Relaxed structures from a DFT study of CpH adsorbed on Al/Ni-terminated NiAl(110) precovered with 6.4 Al(CH3) per nm²

They can include metastable forms and reference structures, such as a clean host or a free molecule. Learned potentials proposed many of the starting structures, and made any amorphous part.

A slab (Al38C11H24Ni32), relaxed in rev-vdW-DF2 with the first 32 atoms held:
105
Lattice="9.9787 0 0 -3.3262 9.408 0 0 0 27.5" pbc="T T F"
Ni 0 0 6
Al 2.495 0 6
Ni 4.989 0 6
Al 7.484 0 6
Al -0.832 2.352 6
Ni 1.663 2.352 6
Al 4.158 2.352 6
Ni 6.652 2.352 6
Ni -1.663 4.704 6
Al 0.832 4.704 6
Ni 3.326 4.704 6
Al 5.821 4.704 6
Al -2.495 7.056 6
Ni 0 7.056 6
Al 2.495 7.056 6
Ni 4.989 7.056 6
Al 0.832 1.176 8.037
Ni 3.326 1.176 8.037
Al 5.821 1.176 8.037
Ni 8.316 1.176 8.037
Ni 0 3.528 8.037
Al 2.495 3.528 8.037
Ni 4.989 3.528 8.037
Al 7.484 3.528 8.037
Al -0.832 5.88 8.037
Ni 1.663 5.88 8.037
Al 4.158 5.88 8.037
Ni 6.653 5.88 8.037
Ni -1.663 8.232 8.037
Al 0.832 8.232 8.037
Ni 3.326 8.232 8.037
Al 5.821 8.232 8.037
Ni 1.655 2.34 10.044
Al 4.152 2.356 10.012
Al 0.837 4.697 10.011
Ni 3.335 4.716 10.044
Ni 4.996 0.008 10.071
Al 7.478 0.004 10.119
Ni 6.649 2.344 10.075
Al 9.129 2.325 10.065
Ni -1.661 4.707 10.067
Al 5.838 4.729 10.064
Al -2.485 7.051 10.117
Ni -0.002 7.052 10.064
Al 2.515 7.082 10.062
Ni 5.006 7.075 10.084
Al -0.85 9.383 10.064
Ni 6.639 9.387 10.079
Ni 3.323 1.223 11.974
Ni 0.045 3.536 11.976
Ni 4.945 3.516 11.974
Ni 1.672 5.834 11.966
Al 0.83 1.18 12.08
Al 7.483 3.529 12.078
Al -0.767 5.837 12.143
Al 4.153 5.879 12.086
Al 0.828 8.237 12.073
Al 5.831 8.227 12.122
Al 5.763 1.216 12.171
Al 2.494 3.528 12.197
Ni 6.663 5.837 12.249
Ni 8.299 1.215 12.256
Ni -1.614 8.239 12.26
Ni 3.28 8.227 12.251
Al 2.615 0.227 13.978
Al -0.694 2.552 13.976
Al 5.665 4.514 13.972
Al 2.332 6.86 13.97
Al -2.448 7.021 14.098
Al 4.189 9.375 14.1
C 2.837 0.645 15.893
C -0.478 2.926 15.898
C 5.398 4.161 15.889
H 0.92 6.047 15.915
C 1.886 6.576 15.863
H 2.954 1.733 16.016
H 4.559 3.459 16.019
H -0.02 3.918 16.038
C -2.304 6.898 16.069
C 4.246 9.313 16.078
H 3.738 0.16 16.305
H 6.292 3.709 16.349
H 0.189 2.186 16.368
H 8.542 2.905 16.439
H 5.161 5.079 16.449
H 7.657 5.848 16.399
H 2.633 5.954 16.384
H -1.369 7.353 16.43
H 1.792 7.521 16.419
H 1.976 0.322 16.499
H 8.519 0.307 16.47
H 6.755 0.516 16.499
H 4.124 8.288 16.461
H 6.836 7.416 16.564
H 3.661 3.029 18.522
H 0.811 5.99 18.561
H 1.029 3.303 18.685
C 3.12 3.935 18.797
C 1.776 4.069 18.88
C 3.755 5.209 19.139
H 4.831 5.38 19.154
C 1.452 5.473 19.298
C 2.798 6.121 19.431
H 2.949 7.159 19.722
H 0.889 5.497 20.251

A slab (Al38C11H24Ni32), relaxed in rev-vdW-DF2 with the first 32 atoms held:
105
Lattice="9.9787 0 0 -3.3262 9.408 0 0 0 27.5" pbc="T T F"
Ni 0 0 6
Al 2.495 0 6
Ni 4.989 0 6
Al 7.484 0 6
Al -0.832 2.352 6
Ni 1.663 2.352 6
Al 4.158 2.352 6
Ni 6.652 2.352 6
Ni -1.663 4.704 6
Al 0.832 4.704 6
Ni 3.326 4.704 6
Al 5.821 4.704 6
Al -2.495 7.056 6
Ni 0 7.056 6
Al 2.495 7.056 6
Ni 4.989 7.056 6
Al 0.832 1.176 8.037
Ni 3.326 1.176 8.037
Al 5.821 1.176 8.037
Ni 8.316 1.176 8.037
Ni 0 3.528 8.037
Al 2.495 3.528 8.037
Ni 4.989 3.528 8.037
Al 7.484 3.528 8.037
Al -0.832 5.88 8.037
Ni 1.663 5.88 8.037
Al 4.158 5.88 8.037
Ni 6.653 5.88 8.037
Ni -1.663 8.232 8.037
Al 0.832 8.232 8.037
Ni 3.326 8.232 8.037
Al 5.821 8.232 8.037
Ni -1.663 4.704 10.038
Al 0.833 4.707 10.018
Ni 3.327 4.706 10.041
Al 5.821 4.704 10.016
Ni 0 0 10.076
Al 2.495 0.001 10.108
Ni 4.989 0.002 10.088
Al 7.484 0 10.11
Ni 1.652 2.338 10.07
Al 4.133 2.331 10.063
Ni 6.642 2.335 10.077
Al 9.122 2.331 10.062
Al -2.471 7.077 10.062
Ni 0.01 7.074 10.074
Al 2.518 7.078 10.066
Ni 4.998 7.07 10.074
Ni -0.013 3.544 11.974
Ni 4.978 3.542 11.974
Ni 1.678 5.867 11.983
Ni 6.663 5.865 11.975
Al 0.84 1.168 12.096
Al 5.837 1.164 12.115
Al 2.436 3.577 12.126
Al 7.427 3.579 12.13
Al -0.773 5.831 12.126
Al 4.214 5.831 12.138
Al 0.815 8.246 12.108
Al 5.813 8.241 12.096
Ni 3.342 1.262 12.247
Ni 8.328 1.264 12.248
Ni -1.675 8.146 12.243
Ni 3.312 8.149 12.252
Al -0.684 2.564 13.988
Al 4.302 2.564 13.985
Al 7.344 6.845 13.985
Al 2.336 6.864 13.994
Al 2.465 0.021 14.068
Al 4.195 9.387 14.074
C -0.502 2.967 15.906
C 4.423 3.004 15.895
C 7.194 6.441 15.904
C 2.094 6.511 15.918
C 2.366 0.044 16.048
H -0.049 3.963 16.033
H 6.786 5.429 16.046
H 5.105 3.854 16.055
H 1.245 5.827 16.07
C 4.312 9.336 16.052
H 3.427 3.3 16.267
H 2.993 6.03 16.34
H 8.615 0.297 16.399
H 0.138 2.234 16.423
H 8.494 2.971 16.404
H -1.799 6.482 16.395
H 6.53 7.149 16.426
H 4.176 8.316 16.44
H -1.963 9.156 16.396
H 6.866 0.568 16.511
H 2.592 1.037 16.461
H 4.78 2.166 16.514
H 1.904 7.43 16.493
H -0.241 8.737 16.481
H 7.742 4.633 18.524
H 7.794 1.949 18.817
H 3.89 3.239 18.844
C 6.89 4.027 18.83
C 6.917 2.573 18.986
C 5.649 4.485 19.119
H 5.311 5.519 19.091
C 5.692 2.142 19.37
C 4.778 3.324 19.498
H 5.394 1.114 19.572
H 4.382 3.427 20.526

A slab (Al38C11H24Ni32), relaxed in rev-vdW-DF2 with the first 32 atoms held:
105
Lattice="9.9787 0 0 -3.3262 9.408 0 0 0 27.5" pbc="T T F"
Ni 0 0 6
Al 2.495 0 6
Ni 4.989 0 6
Al 7.484 0 6
Al -0.832 2.352 6
Ni 1.663 2.352 6
Al 4.158 2.352 6
Ni 6.652 2.352 6
Ni -1.663 4.704 6
Al 0.832 4.704 6
Ni 3.326 4.704 6
Al 5.821 4.704 6
Al -2.495 7.056 6
Ni 0 7.056 6
Al 2.495 7.056 6
Ni 4.989 7.056 6
Al 0.832 1.176 8.037
Ni 3.326 1.176 8.037
Al 5.821 1.176 8.037
Ni 8.316 1.176 8.037
Ni 0 3.528 8.037
Al 2.495 3.528 8.037
Ni 4.989 3.528 8.037
Al 7.484 3.528 8.037
Al -0.832 5.88 8.037
Ni 1.663 5.88 8.037
Al 4.158 5.88 8.037
Ni 6.653 5.88 8.037
Ni -1.663 8.232 8.037
Al 0.832 8.232 8.037
Ni 3.326 8.232 8.037
Al 5.821 8.232 8.037
Ni -1.662 4.703 10.039
Al 0.833 4.705 10.017
Ni 3.328 4.705 10.041
Al 5.822 4.703 10.016
Ni 0 -0.001 10.077
Al 2.495 -0.001 10.108
Ni 4.99 0.001 10.088
Ni 1.653 2.336 10.07
Al 4.134 2.33 10.063
Ni 6.642 2.333 10.078
Al 9.123 2.33 10.063
Al -2.47 7.076 10.062
Ni 0.011 7.072 10.073
Al 2.519 7.077 10.065
Ni 4.998 7.069 10.074
Al 4.158 9.407 10.11
Ni -0.012 3.542 11.975
Ni 4.98 3.541 11.974
Ni 1.679 5.865 11.981
Ni 6.664 5.863 11.976
Al 0.842 1.165 12.097
Al 5.838 1.163 12.117
Al 2.437 3.575 12.124
Al 7.428 3.577 12.131
Al -0.772 5.829 12.126
Al 4.215 5.829 12.138
Al 0.815 8.244 12.106
Al 5.815 8.238 12.097
Ni 3.343 1.26 12.248
Ni 8.33 1.261 12.248
Ni -1.675 8.142 12.245
Ni 3.312 8.147 12.249
Al -0.683 2.56 13.988
Al 4.299 2.566 13.985
Al 7.345 6.837 13.988
Al 2.333 6.864 13.992
Al 2.471 0.014 14.069
Al 4.199 9.381 14.072
C -0.493 2.954 15.907
C 4.405 3.023 15.892
C 7.202 6.426 15.907
C 2.084 6.516 15.916
C 2.381 0.019 16.049
H 5.051 3.902 16.04
H -0.06 3.959 16.038
H 6.787 5.416 16.048
C 4.312 9.313 16.048
H 1.22 5.849 16.067
H 3.399 3.28 16.264
H 2.972 6.015 16.338
H 8.595 0.315 16.406
H 0.167 2.232 16.413
H 8.508 2.934 16.414
H -1.789 6.459 16.395
H 6.546 7.138 16.435
H 4.222 8.283 16.422
H -1.964 9.188 16.395
H 6.834 0.501 16.51
H 2.669 0.989 16.478
H 4.799 2.207 16.518
H 1.913 7.439 16.491
H -0.272 8.661 16.469
H 7.815 4.315 18.545
H 7.634 1.637 18.846
H 3.854 3.257 18.836
C 6.911 3.785 18.844
C 6.812 2.334 19.006
C 5.711 4.348 19.121
H 5.464 5.407 19.088
C 5.552 2.011 19.38
C 4.741 3.268 19.496
H 5.165 1.014 19.582
H 4.348 3.407 20.521

A slab (Al38C11H24Ni32), relaxed in rev-vdW-DF2 with the first 32 atoms held:
105
Lattice="9.9787 0 0 -3.3262 9.408 0 0 0 27.5" pbc="T T F"
Ni 0 0 6
Al 2.495 0 6
Ni 4.989 0 6
Al 7.484 0 6
Al -0.832 2.352 6
Ni 1.663 2.352 6
Al 4.158 2.352 6
Ni 6.652 2.352 6
Ni -1.663 4.704 6
Al 0.832 4.704 6
Ni 3.326 4.704 6
Al 5.821 4.704 6
Al -2.495 7.056 6
Ni 0 7.056 6
Al 2.495 7.056 6
Ni 4.989 7.056 6
Al 0.832 1.176 8.037
Ni 3.326 1.176 8.037
Al 5.821 1.176 8.037
Ni 8.316 1.176 8.037
Ni 0 3.528 8.037
Al 2.495 3.528 8.037
Ni 4.989 3.528 8.037
Al 7.484 3.528 8.037
Al -0.832 5.88 8.037
Ni 1.663 5.88 8.037
Al 4.158 5.88 8.037
Ni 6.653 5.88 8.037
Ni -1.663 8.232 8.037
Al 0.832 8.232 8.037
Ni 3.326 8.232 8.037
Al 5.821 8.232 8.037
Ni -1.663 4.704 10.039
Al 0.833 4.705 10.018
Ni 3.326 4.704 10.047
Al 5.819 4.702 10.017
Ni 0 0 10.074
Al 2.494 0.001 10.108
Ni 4.989 -0.001 10.079
Ni 1.656 2.339 10.076
Al 4.134 2.33 10.065
Ni 6.644 2.335 10.073
Al 9.123 2.331 10.063
Al -2.472 7.076 10.061
Ni 0.008 7.072 10.073
Al 2.518 7.076 10.065
Ni 4.996 7.068 10.074
Al 4.158 9.407 10.108
Ni -0.011 3.544 11.975
Ni 4.974 3.542 11.98
Ni 1.677 5.865 11.981
Ni 6.662 5.862 11.973
Al 0.839 1.166 12.096
Al 5.839 1.158 12.101
Al 2.439 3.576 12.146
Al 7.425 3.577 12.128
Al -0.775 5.83 12.131
Al 4.213 5.832 12.144
Al 0.812 8.248 12.099
Al 5.813 8.24 12.092
Ni 8.328 1.264 12.248
Ni -1.678 8.141 12.244
Ni 3.311 8.145 12.248
Ni 3.341 1.262 12.251
Al 4.334 2.533 13.991
Al -0.689 2.566 13.986
Al 7.329 6.844 13.986
Al 2.316 6.878 13.99
Al 2.462 0.016 14.068
Al 4.201 9.381 14.069
C 4.692 2.823 15.903
C -0.498 2.973 15.903
C 7.124 6.44 15.903
C 1.99 6.58 15.908
C 2.343 0.03 16.043
H 5.619 3.409 16.014
H -0.055 3.974 16.021
H 6.547 5.51 16.024
H 1.046 6.026 16.037
C 4.321 9.314 16.047
H 8.603 0.319 16.403
H 4.817 1.874 16.448
H 0.164 2.253 16.409
H 8.507 2.962 16.419
H 3.876 3.381 16.391
H 2.792 5.974 16.361
H -1.875 6.301 16.388
H 6.594 7.24 16.441
H 4.234 8.283 16.421
H -2.006 9.194 16.371
H 6.841 0.499 16.509
H 2.612 1.003 16.477
H 1.917 7.522 16.472
H -0.314 8.678 16.481
H 1.175 4.477 18.411
H 1.217 1.814 18.849
C 2.045 3.922 18.761
H 5.067 3.246 18.855
C 2.068 2.479 18.997
C 3.263 4.441 19.044
H 3.562 5.485 18.971
C 3.301 2.115 19.422
C 4.17 3.335 19.496
H 3.633 1.111 19.678
H 4.551 3.508 20.52

A slab (Al38C11H24Ni32), relaxed in rev-vdW-DF2 with the first 32 atoms held:
105
Lattice="9.9787 0 0 -3.3262 9.408 0 0 0 27.5" pbc="T T F"
Ni 0 0 6
Al 2.495 0 6
Ni 4.989 0 6
Al 7.484 0 6
Al -0.832 2.352 6
Ni 1.663 2.352 6
Al 4.158 2.352 6
Ni 6.652 2.352 6
Ni -1.663 4.704 6
Al 0.832 4.704 6
Ni 3.326 4.704 6
Al 5.821 4.704 6
Al -2.495 7.056 6
Ni 0 7.056 6
Al 2.495 7.056 6
Ni 4.989 7.056 6
Al 0.832 1.176 8.037
Ni 3.326 1.176 8.037
Al 5.821 1.176 8.037
Ni 8.316 1.176 8.037
Ni 0 3.528 8.037
Al 2.495 3.528 8.037
Ni 4.989 3.528 8.037
Al 7.484 3.528 8.037
Al -0.832 5.88 8.037
Ni 1.663 5.88 8.037
Al 4.158 5.88 8.037
Ni 6.653 5.88 8.037
Ni -1.663 8.232 8.037
Al 0.832 8.232 8.037
Ni 3.326 8.232 8.037
Al 5.821 8.232 8.037
Ni -1.662 4.704 10.039
Al 0.833 4.705 10.019
Ni 3.326 4.704 10.044
Al 5.821 4.703 10.016
Ni 0 0.001 10.076
Al 2.494 0 10.108
Ni 1.654 2.339 10.075
Al 4.134 2.33 10.062
Ni 6.643 2.335 10.072
Al 9.123 2.332 10.063
Al -2.47 7.077 10.062
Ni 0.011 7.073 10.076
Al 2.519 7.077 10.066
Ni 4.998 7.07 10.072
Ni 1.662 9.406 10.084
Al 4.158 9.406 10.109
Ni -0.011 3.544 11.979
Ni 4.975 3.542 11.973
Ni 1.677 5.866 11.984
Ni 6.665 5.865 11.973
Al 0.837 1.17 12.097
Al 5.84 1.158 12.101
Al 2.439 3.576 12.14
Al 7.425 3.578 12.126
Al -0.774 5.83 12.128
Al 4.216 5.83 12.137
Al 0.816 8.245 12.111
Al 5.812 8.241 12.094
Ni 3.341 1.259 12.241
Ni 8.327 1.265 12.249
Ni -1.675 8.148 12.244
Ni 3.312 8.143 12.256
Al 4.33 2.539 13.98
Al -0.698 2.569 13.992
Al 7.34 6.848 13.982
Al 2.34 6.854 13.998
Al 2.456 0.027 14.067
Al 4.193 9.386 14.074
C 4.633 2.832 15.895
C -0.553 2.986 15.911
C 2.106 6.489 15.919
C 7.154 6.458 15.9
C 2.355 0.1 16.046
H -0.126 3.993 16.038
H 6.643 5.492 16.039
H 5.541 3.436 16.054
H 1.284 5.77 16.065
C 4.313 9.347 16.052
H 8.635 0.262 16.392
H 2.437 1.134 16.413
H 4.76 1.884 16.44
H 0.099 2.273 16.441
H 8.439 2.968 16.401
H 3.793 3.377 16.356
H 3.019 6.045 16.351
H -1.84 6.399 16.394
H 6.563 7.228 16.419
H -1.918 9.088 16.416
H 6.903 0.626 16.503
H 1.871 7.398 16.494
H 4.125 8.34 16.453
H -0.154 8.925 16.501
H 5.259 6.33 18.628
H 7.425 4.72 18.678
H 4.027 2.413 18.877
C 6.411 4.4 18.916
C 5.236 5.271 18.887
C 4.14 4.556 19.232
C 6.032 3.152 19.279
H 3.118 4.922 19.306
H 6.675 2.28 19.39
C 4.552 3.143 19.521
H 4.309 2.851 20.559
